Relaxed structures from a DFT study of these cases:
- bulk tetragonal (P4mm) KNbO3; stress-free
- bulk rock-salt TiC; stress-free
- a shorted capacitor of tetragonal (P4mm) KNbO3 (001) between TiC(001) electrodes; 16 cation planes thick, ending in NbO2 below and KO above, rock-salt TiC strained to fit the film, abrupt single-domain model

They can include metastable forms, forms that only their symmetry keeps from distorting, and reference structures, such as a clean host or a free molecule. Many lattices were held, and may come from another functional. Learned potentials proposed many of the starting structures, and made any amorphous part.

A periodic stack of film and electrode (10 C, 8 K, 8 Nb, 24 O and 10 Ti atoms), relaxed in r2SCAN+rVV10 with its third lattice vector free:
60
Lattice="3.9696 0 0 0 3.9696 0 0 1.9848 44.4654" pbc="T T T"
K 0 3.97 0.026
O 0 1.985 1.971
O 1.985 3.97 1.97
Nb 1.985 1.985 2.086
O 1.985 1.985 3.98
K 0 3.97 4.049
O 0 1.985 6
O 1.985 3.97 6.001
Nb 1.985 1.985 6.116
O 1.985 1.985 8.008
K 0 3.97 8.075
O 0 1.985 10.028
O 1.985 3.97 10.028
Nb 1.985 1.985 10.143
O 1.985 1.985 12.036
K 0 3.97 12.101
O 0 1.985 14.056
O 1.985 3.97 14.057
Nb 1.985 1.985 14.168
O 1.985 1.985 16.065
K 0 3.97 16.13
O 0 1.985 18.085
O 1.985 3.97 18.086
Nb 1.985 1.985 18.187
O 1.985 1.985 20.095
K 0 3.97 20.149
O 0 1.985 22.112
O 1.985 3.97 22.113
Nb 1.985 1.985 22.192
O 1.985 1.985 24.123
K 0 3.97 24.149
O 0 1.985 26.129
O 1.985 3.97 26.129
Nb 1.985 1.985 26.185
K 0 3.97 28.02
O 1.985 1.985 28.154
Ti 1.985 1.985 30.09
C 0 1.985 30.659
C 1.985 3.97 30.663
Ti 0 3.97 31.118
C 0 3.97 33.174
Ti 0 1.985 33.424
Ti 1.985 3.97 33.418
C 1.985 1.985 33.474
C 0 1.985 35.595
Ti 1.985 1.985 35.642
C 1.985 3.97 35.64
Ti 0 3.97 35.731
Ti 0 1.985 37.936
C 1.985 1.985 37.941
C 0 3.97 37.876
Ti 1.985 3.97 37.899
C 0 1.985 40.064
Ti 1.985 1.985 40.162
Ti 0 3.97 40.193
C 1.985 3.97 40.305
O 1.985 1.985 42.371
O 0 3.97 42.371
Nb 1.985 3.97 42.507
O 1.985 3.97 44.422

A periodic stack of film and electrode (10 C, 8 K, 8 Nb, 24 O and 10 Ti atoms), relaxed in r2SCAN+rVV10 with its third lattice vector free:
60
Lattice="3.9696 0 0 0 3.9696 0 0 1.9848 44.3542" pbc="T T T"
O 1.985 1.985 0.01
K 0 3.97 0.186
O 0 1.985 2.033
O 1.985 3.97 2.034
Nb 1.985 1.985 2.087
O 1.985 1.985 4.02
K 0 3.97 4.07
O 0 1.985 6.027
O 1.985 3.97 6.027
Nb 1.985 1.985 6.098
O 1.985 1.985 8.026
K 0 3.97 8.064
O 0 1.985 10.032
O 1.985 3.97 10.033
Nb 1.985 1.985 10.104
O 1.985 1.985 12.032
K 0 3.97 12.069
O 0 1.985 14.039
O 1.985 3.97 14.039
Nb 1.985 1.985 14.109
O 1.985 1.985 16.039
K 0 3.97 16.077
O 0 1.985 18.045
O 1.985 3.97 18.046
Nb 1.985 1.985 18.112
O 1.985 1.985 20.046
K 0 3.97 20.081
O 0 1.985 22.053
Nb 1.985 1.985 22.108
O 1.985 3.97 22.055
O 1.985 1.985 24.056
K 0 3.97 24.079
O 0 1.985 26.07
Nb 1.985 1.985 26.096
O 1.985 3.97 26.069
O 1.985 1.985 28.065
K 0 3.97 28.08
O 0 1.985 30.141
Nb 1.985 1.985 30.088
O 1.985 3.97 30.134
C 1.985 1.985 32.239
Ti 0 1.985 32.322
Ti 1.985 3.97 32.351
C 0 3.97 32.455
C 0 1.985 34.643
Ti 1.985 1.985 34.594
Ti 0 3.97 34.58
C 1.985 3.97 34.588
Ti 0 1.985 36.778
C 1.985 1.985 36.885
C 0 3.97 36.916
Ti 1.985 3.97 36.871
C 1.985 3.97 39.039
Ti 1.985 1.985 39.1
Ti 0 3.97 39.102
C 0 1.985 39.343
Ti 0 1.985 41.408
C 1.985 1.985 41.875
C 0 3.97 41.874
Ti 1.985 3.97 42.501
